Computed properties of RaSr2Cd6As6 (P-31m)

RaSr2Cd6As6 was modelled from RaCd2As2 (P-3m1; itself a constructed crystal) by replacing 66.7% of the Ra by Sr in an ordered pattern.

How was it computed?
VASP relaxed the cell in HSE06, with PBE PAW potentials (As, Sr_sv, Cd, Ra_sv), a 450 eV cutoff, Gaussian smearing of 0.02 eV, 25% exact exchange screened at 0.2 1/Å, and energies, forces and stresses corrected to twice the k-points along each axis by r2SCAN's change. A copy was also relaxed with r2SCAN (VASP).

Computing times, on virtual CPUs of a shared Intel Xeon server
Method | k-points | One run
HSE06 (VASP) | 2×2×2 | 5.2 min on 8 CPUs
r2SCAN (VASP) | 3×4×4 | 4.6 min on 2 CPUs
LAK (VASP) | 3×4×4 | 9.5 min on 1 CPU
TASK (VASP) | 3×4×4 | 15 min on 1 CPU
SCAN0 (VASP) | 2×2×2 | 4.5 min on 8 CPUs
One run is the wall time to compute the 15-atom cell from scratch, at fixed geometry with those k-points, plus any analysis of its bands, orbitals and charges, which differs between methods. Semilocal runs correct the energies, forces and stresses of HSE06 (VASP) for a coarse k-mesh, and a single run's time leaves them out.

Spin-orbit coupling is left out of the properties listed below, though the crystal holds Ra. The HSE06 k-mesh is coarse, which can put its gap about 0.05 eV off.

Where are the atoms?
The crystal is trigonal (P-31m). Its primitive cell in fractional coordinates:
a, b, c = 7.625, 7.825, 7.825 Å; α, β, γ = 120°, 90°, 90°
As 0.7417 0.3383 0
As 0.7417 0.6617 0.6617
As 0.7417 0 0.3383
As 0.2583 0 0.6617
As 0.2583 0.3383 0.3383
As 0.2583 0.6617 0
Cd 0.3698 0.3332 0
Cd 0.3698 0.6667 0.6667
Cd 0.3698 0 0.3332
Cd 0.6302 0 0.6667
Cd 0.6302 0.3332 0.3332
Cd 0.6302 0.6667 0
Ra 0 0 0
Sr 0 0.3333 0.6667
Sr 0 0.6667 0.3333

What does the calculation predict?
Property | Method and value
Band gap (eV) | HSE06 gives 0.80, r2SCAN gives 0.57
Formation energy (eV/atom) | HSE06 gives −0.723, r2SCAN gives −0.759
Volume per atom (Å³) | HSE06 gives 26.96, r2SCAN gives 26.98

In HSE06 the gap is direct in this ordered cell; the valence edge is mainly As p; the conduction edge is mainly As s and Cd s. SCAN0 typically makes a semiconductor's gap 0.7 eV too wide. The hybrid SCAN0 in the program VASP disagrees on the band gap, giving 1.65 eV. PBEsol in the program VASP disagrees on the band gap, giving 0.12 eV.

What is known of its stability?
At 0 K, the machine-learned potential PET-MAD-S 1.6 finds no imaginary vibration at the zone centre. Its HSE06 energy of mixing from RaCd2As2 and SrCd2As2 in the P-3m1 structure is +11 meV/atom.